Relaxed structures from a DFT study of an O vacancy in amorphous In-Ga-Zn oxide (In:Ga:Zn = 1:1:2)

They can include metastable forms and reference structures, such as a clean host or a free molecule. Learned potentials proposed many of the starting structures, and made any amorphous part.

A periodic cell (Ga18In18O89Zn36, charge +2), relaxed in r2SCAN:
161
Lattice="12.801 0 0 0 12.801 0 0 0 12.801" pbc="T T T"
O 1.907 3.624 0.116
O 10.492 6.305 0.072
Zn 1.378 7.215 0.239
In 4.086 8.372 0.205
O 3.778 0.699 0.359
O 9.122 11.59 0.428
O 8.789 2.038 0.577
Zn 3.49 4.719 0.618
O 10.355 8.938 0.555
O 6.069 2.486 0.713
O 5.391 10.06 0.671
O 7.555 4.922 0.936
O 2.216 9.095 0.868
Zn 5.583 0.625 1.037
O 11.206 0.463 1.228
Zn 0.663 2.679 1.18
O 11.74 3.424 1.183
Zn 11.693 5.271 1.156
O 0.18 11.049 1.293
Ga 7.59 3.166 1.527
O 0.353 6.424 1.585
Zn 9.586 7.426 1.574
O 7.659 7.769 1.638
Zn 11.337 10.003 1.726
Ga 2.825 0.673 1.895
O 1.021 0.996 1.943
In 10.374 2.141 2.042
O 4.661 4.726 2.181
In 6.319 6.118 2.167
Zn 6.386 9.44 2.223
O 4.9 7.733 2.264
Zn 8.916 11.636 2.302
O 3.029 11.698 2.507
Ga 12.435 12.591 2.452
In 1.629 10.103 2.696
O 8.928 3.377 2.84
O 10.632 6.376 2.878
O 5.723 12.748 2.85
O 3.464 1.848 3.126
Ga 12.381 7.116 3.085
O 12.481 8.975 3.065
O 7.88 10.274 3.137
O 10.773 11.387 3.144
O 8.449 0.477 3.394
Ga 4.45 3.323 3.365
Ga 4.471 11.651 3.685
O 11.469 1.237 3.762
O 5.236 10.004 3.842
O 6.236 2.758 3.856
Ga 4.258 8.448 3.871
O 0.57 11.714 3.909
Ga 6.736 0.944 4.015
O 7.417 5.623 3.954
In 9.586 4.906 4.077
O 2.48 8.778 4.126
Zn 1.891 0.155 4.621
O 0.361 6.548 4.612
In 10.017 0.059 4.702
O 11.562 3.972 4.65
In 11.906 10.277 4.691
Ga 8.207 9.809 4.795
O 3.603 4.132 4.868
O 10.009 9.265 4.944
Ga 12.294 2.34 4.988
O 1.273 1.922 5.09
Zn 6.943 3.972 5.222
O 3.52 12.182 5.178
Zn 6.661 6.775 5.293
O 4.88 7.564 5.36
O 6.224 0.376 5.727
O 8.776 3.727 5.848
Zn 4.192 5.677 5.83
O 10.116 6.21 5.776
In 1.437 7.861 5.792
O 7.755 8.259 5.812
Ga 2.477 3.084 5.9
In 12.222 5.381 6.057
Ga 9.621 7.894 6.076
O 11.036 11.633 6.059
O 0.268 9.495 6.186
O 9.007 0.704 6.383
O 6.052 5.263 6.492
O 7.993 10.762 6.464
Zn 4.368 0.36 6.552
O 11.689 1.806 6.731
O 1.22 4.112 6.877
O 2.936 6.748 6.865
Ga 7.511 12.586 6.86
O 3.62 2.156 6.986
Zn 9.734 2.399 6.966
Zn 9.352 5.024 7.181
Zn 3.99 8.328 7.237
Zn 9.9 10.542 7.265
O 0.268 6.793 7.382
Zn 6.944 9.32 7.425
Zn 11.845 12.757 7.433
O 11.169 4.487 7.714
O 10.028 8.57 7.745
Zn 0.877 10.514 7.679
Zn 12.631 3.093 7.883
Zn 1.803 5.584 8.094
O 2.492 9.458 8.161
O 5.183 9.475 8.219
Zn 6.494 5.901 8.268
Zn 11.857 7.873 8.338
O 0.668 12.312 8.252
O 4.333 12.679 8.436
O 8.339 5.398 8.708
O 7.21 7.896 8.721
O 7.451 12.517 8.676
O 10.524 11.642 8.762
O 9.553 2.145 8.923
In 3.742 2.077 9.03
O 12.705 9.436 9.123
Zn 9.174 0.197 9.332
In 3.727 10.796 9.287
Zn 8.506 3.654 9.625
Zn 11.43 5.059 9.617
O 5.096 6.197 9.634
In 9.074 7.523 9.578
Zn 5.919 0.126 9.709
O 2.866 3.925 9.705
O 12.652 3.489 9.77
O 2.079 6.406 9.778
O 11.08 6.88 9.888
In 1.736 8.401 9.927
Ga 11.346 10.419 9.921
In 5.606 8.296 10.09
Zn 0.855 12.709 10.123
O 5.42 1.906 10.297
O 2.424 1.187 10.369
In 10.996 2.256 10.586
Ga 3.515 5.509 10.604
O 10.087 9.247 10.602
O 3.683 8.967 10.749
O 10.135 4.095 10.835
O 4.975 11.598 10.823
O 2.135 11.301 10.854
In 1.464 2.925 11.035
O 7.311 3.954 11.112
O 9.781 0.547 11.173
O 12.658 1.259 11.31
Zn 6.26 5.684 11.285
O 8.111 6.77 11.287
O 12.186 11.272 11.293
O 7.309 9.705 11.381
Zn 3.399 12.691 11.541
Ga 5.813 2.975 11.729
O 0.428 8.333 11.678
O 4.683 4.46 11.804
Zn 11.264 7.817 11.765
O 5.675 7.407 12.069
Zn 9.206 10.044 12.129
Ga 6.166 10.979 12.104
In 8.961 5.086 12.201
In 1.004 10.303 12.317
Zn 11.47 12.709 12.286
O 3.038 6.431 12.418
O 6.781 12.718 12.401
Ga 8.546 0.413 12.566
Zn 7.407 8.109 12.573

A periodic cell (Ga18In18O89Zn36, charge +2), relaxed in HSE06:
161
Lattice="12.801 0 0 0 12.801 0 0 0 12.801" pbc="T T T"
O 1.913 3.61 0.113
O 10.482 6.296 0.058
Zn 1.391 7.226 0.238
In 4.092 8.371 0.19
O 3.801 0.675 0.375
O 9.196 11.613 0.462
O 8.835 2.026 0.578
Zn 3.498 4.71 0.616
O 10.368 8.929 0.571
O 6.113 2.479 0.702
O 5.397 10.032 0.652
O 7.583 4.918 0.931
O 2.23 9.101 0.853
Zn 5.604 0.626 1.052
O 11.252 0.489 1.228
Zn 0.699 2.7 1.236
Zn 11.686 5.285 1.153
O 11.779 3.445 1.254
O 0.191 11.039 1.286
Ga 7.639 3.161 1.488
O 0.336 6.454 1.571
Zn 9.569 7.417 1.56
O 7.636 7.741 1.612
Zn 11.336 10.017 1.735
Ga 2.843 0.667 1.899
O 1.045 0.995 1.959
In 10.409 2.152 2.041
O 4.675 4.711 2.19
In 6.33 6.092 2.167
O 4.898 7.703 2.237
Zn 6.379 9.417 2.218
Zn 8.89 11.628 2.326
Ga 12.456 12.592 2.442
O 3.019 11.695 2.522
In 1.626 10.104 2.681
O 8.939 3.359 2.836
O 10.616 6.372 2.874
O 5.703 12.755 2.877
O 3.451 1.867 3.114
Ga 12.358 7.125 3.07
O 12.471 8.982 3.077
O 7.88 10.234 3.147
O 10.767 11.396 3.15
O 8.418 0.445 3.438
Ga 4.449 3.322 3.39
Ga 4.459 11.643 3.696
O 11.459 1.251 3.774
Ga 4.245 8.43 3.83
O 5.208 9.991 3.814
O 6.204 2.744 3.926
O 7.421 5.618 3.949
O 0.569 11.717 3.893
Ga 6.713 0.94 4.047
In 9.58 4.894 4.073
O 2.471 8.764 4.081
Zn 1.888 0.164 4.612
O 0.338 6.541 4.588
In 10.019 0.068 4.696
O 11.552 3.973 4.667
In 11.906 10.299 4.683
Ga 8.21 9.809 4.81
O 3.589 4.131 4.884
Ga 12.29 2.345 5
O 10.012 9.289 4.989
O 1.267 1.931 5.105
Zn 6.942 3.974 5.244
O 3.518 12.195 5.184
Zn 6.658 6.78 5.28
O 4.876 7.563 5.319
In 1.401 7.87 5.732
O 6.218 0.373 5.76
Zn 4.18 5.699 5.81
O 10.105 6.217 5.761
O 7.756 8.257 5.814
Ga 2.469 3.09 5.92
O 8.78 3.729 5.853
In 12.208 5.391 6.045
O 11.041 11.648 6.047
Ga 9.615 7.894 6.083
O 0.305 9.53 6.144
O 9.012 0.692 6.379
O 6.038 5.28 6.482
O 7.986 10.758 6.471
Zn 4.357 0.365 6.573
O 11.694 1.82 6.742
O 2.905 6.799 6.805
O 1.217 4.135 6.878
Ga 7.519 12.583 6.865
O 3.594 2.16 7.024
Zn 9.732 2.386 6.962
Zn 9.364 5.028 7.175
Zn 3.955 8.377 7.186
Zn 9.912 10.539 7.245
O 0.238 6.822 7.339
Zn 6.948 9.313 7.436
Zn 11.844 12.764 7.429
O 11.179 4.514 7.716
Zn 0.885 10.509 7.676
O 10.011 8.561 7.751
Zn 12.632 3.124 7.889
Zn 1.778 5.656 8.044
O 2.5 9.484 8.181
O 5.174 9.462 8.207
Zn 6.503 5.874 8.262
O 0.651 12.302 8.259
Zn 11.836 7.86 8.357
O 4.313 12.671 8.457
O 8.338 5.384 8.698
O 7.201 7.896 8.744
O 7.454 12.53 8.676
O 10.525 11.624 8.758
O 9.561 2.142 8.924
In 3.729 2.081 9.058
O 12.707 9.422 9.115
Zn 9.182 0.183 9.331
In 3.733 10.795 9.309
Zn 8.506 3.65 9.624
Zn 11.405 5.048 9.632
O 5.082 6.153 9.613
In 9.063 7.553 9.596
Zn 5.91 0.127 9.696
O 2.101 6.423 9.742
O 12.641 3.484 9.784
O 2.854 3.901 9.759
O 11.052 6.871 9.89
In 1.735 8.406 9.919
Ga 11.359 10.416 9.916
In 5.529 8.236 10.025
Zn 0.869 12.699 10.124
O 5.414 1.908 10.301
O 2.422 1.186 10.388
In 10.989 2.246 10.573
Ga 3.498 5.49 10.606
O 10.111 9.245 10.61
O 3.668 8.966 10.729
O 5 11.588 10.829
O 10.128 4.072 10.852
O 2.147 11.3 10.875
In 1.442 2.907 11.05
O 7.311 3.951 11.109
O 9.783 0.545 11.171
O 12.644 1.26 11.289
Zn 6.254 5.681 11.27
O 8.1 6.761 11.275
O 12.193 11.262 11.293
O 7.392 9.744 11.443
Zn 3.418 12.693 11.545
Ga 5.819 2.978 11.728
O 0.443 8.339 11.666
O 4.698 4.462 11.811
Zn 11.265 7.824 11.768
O 5.655 7.434 11.998
Ga 6.19 10.969 12.108
In 8.955 5.1 12.178
Zn 9.243 10.058 12.157
In 1.008 10.299 12.311
Zn 11.478 12.713 12.282
O 3.041 6.424 12.405
O 6.815 12.691 12.448
Zn 7.38 8.111 12.546
Ga 8.573 0.4 12.58

A periodic cell (Ga18In18O89Zn36, charge +2), relaxed in r2SCAN:
161
Lattice="12.801 0 0 0 12.801 0 0 0 12.801" pbc="T T T"
O 1.903 3.63 0.107
O 10.46 6.293 0.107
In 4.076 8.497 0.077
Zn 1.391 7.242 0.25
O 3.759 0.664 0.354
O 9.041 11.598 0.425
Zn 3.478 4.772 0.526
O 8.718 2.06 0.64
O 10.31 8.933 0.587
O 6.024 2.487 0.728
O 5.39 10.17 0.66
O 2.177 9.115 0.82
Zn 5.565 0.617 1.035
O 7.476 4.921 1.024
O 11.749 3.413 1.137
Zn 11.709 5.267 1.148
O 11.178 0.443 1.236
Zn 0.67 2.653 1.159
O 0.147 11.052 1.313
O 0.381 6.414 1.579
Zn 9.553 7.411 1.622
Ga 7.505 3.173 1.679
O 7.623 7.779 1.703
Zn 11.313 9.993 1.742
Ga 2.814 0.612 1.891
O 1.016 0.972 1.932
O 4.797 7.772 1.934
In 10.371 2.145 2.017
O 4.599 4.709 2.114
Zn 6.387 9.47 2.176
In 6.211 6.154 2.299
Zn 8.914 11.638 2.304
O 3.026 11.644 2.513
Ga 12.417 12.591 2.473
In 1.607 10.083 2.684
O 5.735 12.663 2.835
O 8.986 3.369 2.868
O 10.675 6.38 2.879
O 3.51 1.755 3.115
Ga 12.413 7.11 3.082
O 12.476 8.97 3.066
O 7.847 10.307 3.155
O 10.767 11.378 3.159
Ga 4.435 3.278 3.253
O 8.458 0.465 3.406
Ga 4.234 8.301 3.626
O 6.316 2.756 3.652
Ga 4.484 11.55 3.675
O 11.478 1.232 3.764
O 5.208 9.867 3.827
O 7.574 5.55 3.931
O 0.569 11.696 3.916
Ga 6.731 0.909 3.969
O 2.507 8.71 4.031
In 9.665 4.897 4.075
O 5.114 6.882 4.363
Zn 1.921 0.096 4.629
O 0.397 6.57 4.615
In 10.027 0.051 4.707
O 11.628 3.981 4.663
In 11.903 10.257 4.705
O 3.635 4.014 4.801
Ga 8.178 9.813 4.801
O 9.981 9.267 4.946
Ga 12.313 2.326 4.993
O 1.286 1.866 5.087
Zn 7.026 3.951 5.126
O 3.567 12.142 5.173
Zn 6.804 6.714 5.269
Zn 4.294 5.61 5.612
O 6.244 0.453 5.717
In 1.534 7.883 5.75
O 10.148 6.224 5.784
O 7.726 8.264 5.824
Ga 2.494 3.042 5.859
O 8.819 3.694 5.859
In 12.272 5.411 6.063
Ga 9.614 7.898 6.089
O 11.035 11.607 6.073
O 0.335 9.495 6.161
O 9.044 0.664 6.415
Zn 4.38 0.363 6.541
O 6.121 5.253 6.453
O 7.94 10.761 6.477
O 3.113 6.762 6.632
O 11.698 1.814 6.74
O 1.255 4.093 6.844
Ga 7.505 12.605 6.858
O 3.636 2.162 6.985
Zn 9.738 2.378 6.979
Zn 9.386 5.008 7.169
Zn 9.865 10.541 7.276
O 0.389 6.799 7.388
Zn 6.864 9.314 7.417
Zn 11.805 12.761 7.447
O 11.216 4.533 7.72
O 10.072 8.569 7.74
Zn 0.841 10.528 7.683
Zn 12.642 3.116 7.879
Zn 1.925 5.557 7.999
Zn 3.735 7.984 7.962
Zn 6.558 5.927 8.216
Zn 11.907 7.856 8.308
O 5.126 9.358 8.288
O 2.431 9.514 8.269
O 0.637 12.328 8.254
O 4.338 12.694 8.421
O 8.394 5.416 8.708
O 7.288 7.93 8.708
O 7.436 12.567 8.676
O 10.478 11.647 8.777
O 9.569 2.174 8.94
In 3.741 2.173 9.017
O 12.653 9.455 9.123
In 3.747 10.823 9.276
Zn 9.158 0.229 9.352
O 2.561 6.769 9.364
O 2.791 4.084 9.634
Zn 11.398 5.062 9.637
O 5.206 6.242 9.588
In 9.11 7.498 9.591
Zn 5.902 0.193 9.704
Zn 8.523 3.686 9.652
O 12.644 3.506 9.774
O 11.13 6.896 9.893
Ga 11.293 10.416 9.929
In 1.672 8.509 10.025
In 5.748 8.373 10.141
Zn 0.853 12.756 10.106
O 2.429 1.262 10.336
O 5.398 1.975 10.282
Ga 3.582 5.612 10.524
In 10.996 2.281 10.616
O 10.055 9.234 10.63
O 3.707 9.034 10.766
O 4.972 11.641 10.805
O 10.13 4.118 10.889
O 2.095 11.346 10.861
In 1.46 2.981 11.024
O 7.325 3.955 11.14
O 9.768 0.587 11.199
O 12.661 1.265 11.315
Zn 6.29 5.698 11.264
O 8.136 6.76 11.321
O 12.122 11.259 11.314
O 7.273 9.694 11.39
Zn 3.386 12.728 11.506
O 4.684 4.488 11.735
O 0.381 8.343 11.697
Ga 5.815 2.998 11.756
Zn 11.211 7.809 11.798
O 5.668 7.42 12.028
Ga 6.179 11.04 12.083
O 2.953 6.427 12.221
Zn 9.177 10.041 12.151
In 8.912 5.045 12.301
In 0.958 10.358 12.33
Zn 11.454 12.728 12.285
O 6.763 12.79 12.336
Ga 8.522 0.456 12.586
Zn 7.39 8.061 12.628

A periodic cell (Ga18In18O89Zn36, charge +2), relaxed in HSE06:
161
Lattice="12.801 0 0 0 12.801 0 0 0 12.801" pbc="T T T"
O 1.906 3.62 0.094
O 10.467 6.289 0.092
In 4.084 8.5 0.079
Zn 1.406 7.249 0.249
O 3.787 0.658 0.374
O 9.08 11.599 0.443
Zn 3.49 4.754 0.529
O 8.794 2.054 0.595
O 10.309 8.924 0.591
O 6.091 2.481 0.71
O 5.405 10.145 0.654
O 2.19 9.125 0.81
O 7.523 4.942 0.988
Zn 5.59 0.621 1.054
O 11.204 0.452 1.231
Zn 0.707 2.672 1.201
O 11.788 3.428 1.217
Zn 11.706 5.276 1.15
O 0.151 11.036 1.306
Ga 7.594 3.186 1.564
O 0.366 6.441 1.568
Zn 9.543 7.398 1.611
O 7.609 7.756 1.696
Zn 11.305 10 1.746
Ga 2.828 0.611 1.896
O 1.03 0.962 1.923
O 4.796 7.744 1.921
In 10.405 2.147 2.015
O 4.621 4.679 2.125
Zn 6.379 9.448 2.19
In 6.214 6.127 2.292
Zn 8.881 11.633 2.321
O 3.016 11.644 2.523
Ga 12.431 12.585 2.456
In 1.603 10.084 2.672
O 8.974 3.341 2.847
O 10.66 6.365 2.875
O 5.707 12.68 2.867
O 3.469 1.786 3.111
Ga 12.391 7.116 3.07
O 12.463 8.974 3.074
O 7.841 10.28 3.172
O 10.755 11.382 3.16
Ga 4.435 3.277 3.307
O 8.42 0.441 3.441
Ga 4.221 8.287 3.601
Ga 4.467 11.548 3.689
O 11.462 1.239 3.77
O 6.242 2.733 3.804
O 5.177 9.859 3.813
O 7.565 5.532 3.921
O 0.562 11.699 3.897
Ga 6.701 0.911 4.015
O 2.493 8.693 3.988
In 9.641 4.877 4.066
O 5.104 6.885 4.353
Zn 1.908 0.109 4.622
O 0.376 6.564 4.596
In 10.021 0.052 4.694
O 11.603 3.979 4.674
In 11.905 10.274 4.697
O 3.601 4.032 4.827
Ga 8.187 9.809 4.816
Ga 12.298 2.329 4.999
O 9.988 9.282 4.979
O 1.268 1.877 5.104
Zn 7.004 3.948 5.168
Zn 6.798 6.713 5.243
O 3.549 12.151 5.177
Zn 4.282 5.632 5.613
In 1.508 7.888 5.699
O 6.229 0.407 5.753
O 10.134 6.224 5.763
O 7.729 8.255 5.819
Ga 2.477 3.046 5.88
O 8.814 3.695 5.863
In 12.252 5.418 6.044
Ga 9.609 7.893 6.089
O 0.374 9.527 6.122
O 11.039 11.62 6.055
O 9.04 0.648 6.404
O 6.108 5.283 6.46
O 7.944 10.746 6.486
Zn 4.362 0.353 6.564
O 3.089 6.811 6.608
O 11.694 1.825 6.746
O 1.246 4.113 6.848
Ga 7.512 12.586 6.867
O 3.605 2.157 7.014
Zn 9.727 2.36 6.968
Zn 9.395 5.012 7.16
O 0.36 6.822 7.343
Zn 9.885 10.533 7.257
Zn 6.866 9.306 7.423
Zn 11.811 12.764 7.433
O 11.223 4.559 7.716
O 10.066 8.556 7.737
Zn 0.855 10.518 7.682
Zn 12.635 3.141 7.876
Zn 3.714 8.023 7.939
Zn 1.899 5.616 7.957
Zn 6.561 5.927 8.226
Zn 11.897 7.847 8.323
O 5.128 9.358 8.302
O 2.442 9.539 8.308
O 0.627 12.317 8.255
O 4.321 12.68 8.443
O 8.397 5.414 8.698
O 7.287 7.934 8.723
O 7.442 12.567 8.679
O 10.488 11.63 8.766
O 9.57 2.168 8.935
In 3.737 2.186 9.035
O 12.663 9.442 9.12
Zn 9.17 0.21 9.342
In 3.759 10.823 9.312
O 2.546 6.765 9.361
Zn 8.523 3.684 9.639
Zn 11.385 5.057 9.64
O 5.195 6.237 9.592
In 9.11 7.523 9.591
Zn 5.895 0.191 9.687
O 2.797 4.069 9.669
O 12.64 3.505 9.778
O 11.11 6.892 9.896
Ga 11.314 10.417 9.924
In 1.687 8.506 10.029
In 5.737 8.359 10.134
Zn 0.878 12.756 10.097
O 5.402 1.979 10.274
O 2.434 1.276 10.35
Ga 3.573 5.608 10.525
In 10.991 2.271 10.589
O 10.071 9.242 10.624
O 3.71 9.032 10.773
O 4.99 11.647 10.819
O 10.131 4.097 10.885
O 2.111 11.358 10.89
In 1.448 2.982 11.023
O 7.329 3.962 11.128
O 9.781 0.573 11.184
O 12.652 1.271 11.28
Zn 6.279 5.698 11.262
O 8.131 6.777 11.302
O 12.133 11.248 11.316
O 7.289 9.697 11.405
Zn 3.403 12.747 11.518
Ga 5.827 3.002 11.742
O 4.697 4.483 11.742
O 0.402 8.353 11.688
Zn 11.219 7.821 11.797
O 5.658 7.427 12.009
Ga 6.191 11.033 12.091
In 8.926 5.083 12.245
O 2.957 6.414 12.217
Zn 9.191 10.044 12.153
In 0.967 10.358 12.328
Zn 11.477 12.739 12.271
O 6.795 12.766 12.378
Ga 8.556 0.437 12.581
Zn 7.37 8.06 12.624

A periodic cell (Ga18In18O89Zn36, charge +2), relaxed in r2SCAN:
161
Lattice="12.801 0 0 0 12.801 0 0 0 12.801" pbc="T T T"
O 1.91 3.633 0.124
O 10.463 6.301 0.093
In 4.067 8.452 0.092
Zn 1.387 7.227 0.233
O 3.782 0.695 0.389
O 9.104 11.604 0.433
O 8.769 2.071 0.6
Zn 3.489 4.756 0.581
O 10.316 8.932 0.582
O 6.062 2.475 0.746
O 5.379 10.136 0.666
O 2.182 9.109 0.826
O 7.505 4.933 1.017
Zn 5.588 0.606 1.063
Zn 11.701 5.27 1.133
O 11.2 0.461 1.236
Zn 0.684 2.667 1.185
O 11.761 3.422 1.164
O 0.145 11.052 1.301
Ga 7.557 3.177 1.618
O 0.356 6.43 1.564
Zn 9.545 7.412 1.607
O 7.618 7.768 1.691
Zn 11.306 10.006 1.738
Ga 2.828 0.625 1.919
O 1.028 0.981 1.945
In 10.386 2.151 2.026
O 4.812 7.748 1.96
O 4.617 4.687 2.164
Zn 6.379 9.445 2.182
In 6.224 6.134 2.308
Zn 8.897 11.638 2.308
O 3.033 11.648 2.517
Ga 12.429 12.597 2.466
In 1.607 10.091 2.675
O 8.96 3.342 2.878
O 10.646 6.377 2.877
O 5.719 12.669 2.867
Ga 12.383 7.115 3.065
O 12.47 8.976 3.069
O 7.845 10.291 3.147
O 3.485 1.76 3.174
O 10.759 11.389 3.156
Ga 4.433 3.275 3.329
O 8.431 0.458 3.414
Ga 4.229 8.3 3.636
Ga 4.475 11.545 3.696
O 11.47 1.236 3.772
O 6.265 2.743 3.779
O 5.206 9.864 3.84
O 0.573 11.709 3.906
Ga 6.712 0.911 4.009
O 7.551 5.547 3.951
O 2.502 8.72 4.03
In 9.636 4.891 4.079
O 5.084 6.909 4.436
Zn 1.921 0.119 4.633
O 0.382 6.546 4.582
In 10.01 0.061 4.706
O 11.601 3.974 4.664
In 11.898 10.284 4.694
O 3.597 4.043 4.846
Ga 8.183 9.81 4.796
Ga 12.298 2.327 5.007
O 9.989 9.277 4.956
O 1.269 1.875 5.12
Zn 7 3.946 5.18
O 3.543 12.119 5.193
Zn 6.791 6.714 5.295
O 6.223 0.403 5.744
Zn 4.267 5.626 5.658
In 1.476 7.89 5.706
O 10.137 6.223 5.784
O 7.731 8.265 5.825
Ga 2.481 3.043 5.901
O 8.809 3.708 5.878
In 12.25 5.409 6.05
Ga 9.615 7.9 6.087
O 0.333 9.528 6.146
O 11.041 11.636 6.069
O 9.024 0.682 6.411
O 6.094 5.257 6.481
O 7.97 10.766 6.471
Zn 4.362 0.341 6.559
O 3.103 6.852 6.671
O 11.694 1.83 6.761
O 1.255 4.129 6.865
Ga 7.506 12.597 6.874
O 3.618 2.135 7.005
Zn 9.731 2.384 6.989
Zn 9.386 5.019 7.189
O 0.355 6.84 7.334
Zn 9.891 10.546 7.264
Zn 6.935 9.343 7.442
Zn 11.823 12.775 7.451
Zn 3.84 8.291 7.592
O 11.219 4.551 7.731
O 10.05 8.572 7.745
Zn 0.839 10.536 7.678
Zn 12.646 3.135 7.895
Zn 1.88 5.621 7.988
Zn 6.514 5.898 8.253
Zn 11.885 7.852 8.318
O 2.449 9.53 8.251
O 5.165 9.475 8.25
O 0.648 12.328 8.266
O 4.341 12.695 8.45
O 8.366 5.416 8.713
O 7.245 7.925 8.717
O 7.448 12.532 8.691
O 10.497 11.646 8.769
O 9.56 2.168 8.947
In 3.75 2.111 9.045
O 12.67 9.445 9.111
In 3.715 10.85 9.334
Zn 9.17 0.217 9.351
O 5.135 6.219 9.605
O 2.268 6.542 9.576
In 9.088 7.507 9.592
Zn 5.923 0.165 9.727
Zn 8.516 3.681 9.652
O 2.849 3.965 9.704
Zn 11.421 5.065 9.656
O 12.649 3.501 9.79
O 11.108 6.895 9.886
Ga 11.312 10.414 9.922
In 1.689 8.445 9.976
In 5.669 8.333 10.102
Zn 0.848 12.737 10.129
O 5.418 1.937 10.316
O 2.427 1.213 10.374
In 10.996 2.277 10.619
Ga 3.536 5.546 10.566
O 10.068 9.239 10.623
O 3.689 9.005 10.737
O 4.976 11.638 10.841
O 10.13 4.115 10.879
O 2.117 11.336 10.885
In 1.466 2.947 11.045
O 7.317 3.96 11.141
O 9.78 0.57 11.191
O 12.658 1.265 11.326
Zn 6.262 5.695 11.277
O 8.121 6.764 11.312
O 12.152 11.271 11.292
O 7.296 9.701 11.4
Zn 3.392 12.726 11.561
O 0.392 8.338 11.681
Ga 5.818 2.986 11.769
O 4.694 4.477 11.787
Zn 11.225 7.815 11.79
O 5.668 7.431 12.013
Zn 9.181 10.042 12.149
Ga 6.185 11.016 12.105
In 8.917 5.063 12.273
O 2.996 6.426 12.307
In 0.962 10.328 12.322
Zn 11.46 12.714 12.291
O 6.786 12.757 12.39
Ga 8.546 0.446 12.587
Zn 7.383 8.074 12.615

A periodic cell (Ga18In18O89Zn36, charge +2), relaxed in HSE06:
161
Lattice="12.801 0 0 0 12.801 0 0 0 12.801" pbc="T T T"
O 1.912 3.619 0.116
O 10.461 6.295 0.078
In 4.074 8.451 0.087
Zn 1.401 7.234 0.232
O 3.808 0.684 0.408
O 9.165 11.616 0.462
O 8.83 2.06 0.578
Zn 3.497 4.738 0.583
O 10.326 8.924 0.593
O 6.116 2.469 0.728
O 5.388 10.108 0.656
O 2.196 9.117 0.813
O 7.54 4.941 0.989
Zn 5.612 0.61 1.081
Zn 11.692 5.282 1.137
O 11.239 0.479 1.235
Zn 0.712 2.684 1.228
O 11.795 3.442 1.245
O 0.156 11.04 1.293
Ga 7.626 3.181 1.536
O 0.338 6.46 1.551
Zn 9.533 7.403 1.593
O 7.6 7.746 1.673
Zn 11.304 10.017 1.745
Ga 2.845 0.624 1.926
O 1.049 0.977 1.949
O 4.808 7.713 1.94
In 10.417 2.155 2.029
O 4.636 4.661 2.174
Zn 6.375 9.424 2.189
In 6.231 6.108 2.293
Zn 8.872 11.633 2.329
O 3.024 11.648 2.528
Ga 12.449 12.595 2.453
In 1.605 10.094 2.66
O 8.96 3.325 2.859
O 10.631 6.368 2.873
O 5.699 12.679 2.896
Ga 12.36 7.124 3.052
O 12.461 8.982 3.08
O 3.462 1.78 3.173
O 7.845 10.26 3.161
O 10.752 11.395 3.161
Ga 4.431 3.273 3.371
O 8.401 0.432 3.455
Ga 4.216 8.285 3.602
Ga 4.461 11.54 3.707
O 11.459 1.247 3.783
O 5.176 9.854 3.819
O 6.209 2.72 3.899
O 7.544 5.533 3.938
O 0.571 11.713 3.89
Ga 6.688 0.907 4.05
O 2.489 8.705 3.984
In 9.62 4.876 4.071
O 5.074 6.92 4.427
Zn 1.916 0.132 4.626
O 0.361 6.539 4.56
In 10.011 0.066 4.699
O 11.583 3.976 4.677
In 11.902 10.304 4.686
Ga 8.193 9.809 4.811
O 3.574 4.053 4.868
Ga 12.29 2.334 5.015
O 9.996 9.294 4.993
O 1.259 1.888 5.136
Zn 6.989 3.947 5.213
O 3.534 12.126 5.199
Zn 6.785 6.716 5.264
Zn 4.255 5.649 5.65
In 1.443 7.897 5.648
O 6.215 0.372 5.778
O 10.125 6.227 5.765
O 7.734 8.259 5.821
Ga 2.469 3.05 5.923
O 8.809 3.71 5.881
In 12.234 5.417 6.034
Ga 9.609 7.897 6.089
O 0.374 9.564 6.106
O 11.048 11.648 6.056
O 9.026 0.668 6.405
O 6.082 5.284 6.477
O 7.972 10.756 6.48
Zn 4.35 0.338 6.58
O 3.074 6.905 6.63
O 11.694 1.844 6.767
O 1.25 4.154 6.867
Ga 7.516 12.584 6.881
O 3.589 2.134 7.037
Zn 9.726 2.371 6.982
Zn 9.396 5.025 7.18
Zn 9.907 10.541 7.248
O 0.326 6.868 7.29
Zn 6.937 9.334 7.449
Zn 11.825 12.783 7.441
Zn 3.804 8.36 7.532
O 11.227 4.579 7.728
O 10.037 8.559 7.747
Zn 0.844 10.53 7.677
Zn 12.644 3.164 7.895
Zn 1.859 5.694 7.94
O 5.161 9.471 8.245
Zn 6.519 5.883 8.254
Zn 11.868 7.84 8.333
O 2.452 9.559 8.284
O 0.632 12.32 8.274
O 4.32 12.684 8.474
O 8.367 5.41 8.703
O 7.236 7.927 8.736
O 7.453 12.537 8.692
O 10.504 11.627 8.764
O 9.564 2.163 8.944
In 3.74 2.113 9.067
O 12.676 9.43 9.106
Zn 9.18 0.2 9.345
In 3.722 10.851 9.369
Zn 8.517 3.679 9.644
O 5.121 6.189 9.598
O 2.258 6.538 9.567
In 9.08 7.534 9.602
Zn 5.916 0.161 9.712
O 2.847 3.943 9.748
Zn 11.405 5.057 9.664
O 12.64 3.496 9.797
O 11.084 6.888 9.889
Ga 11.329 10.411 9.918
In 1.696 8.438 9.973
In 5.611 8.285 10.058
Zn 0.865 12.73 10.13
O 5.417 1.937 10.313
O 2.427 1.216 10.392
In 10.99 2.266 10.598
Ga 3.519 5.531 10.569
O 10.089 9.242 10.626
O 3.68 8.999 10.732
O 10.128 4.093 10.884
O 2.133 11.342 10.912
O 4.999 11.634 10.854
In 1.449 2.938 11.051
O 7.319 3.96 11.131
O 9.787 0.56 11.182
O 12.646 1.271 11.303
Zn 6.253 5.692 11.273
O 8.112 6.769 11.296
O 12.165 11.262 11.292
O 7.352 9.724 11.446
Zn 3.411 12.739 11.572
O 0.411 8.346 11.67
Ga 5.826 2.988 11.759
O 4.706 4.473 11.795
Zn 11.23 7.824 11.791
O 5.655 7.449 11.97
Ga 6.203 11.005 12.114
In 8.922 5.089 12.23
Zn 9.209 10.052 12.166
O 2.999 6.415 12.299
In 0.971 10.325 12.318
Zn 11.474 12.721 12.283
O 6.82 12.729 12.437
Ga 8.576 0.428 12.591
Zn 7.361 8.081 12.596
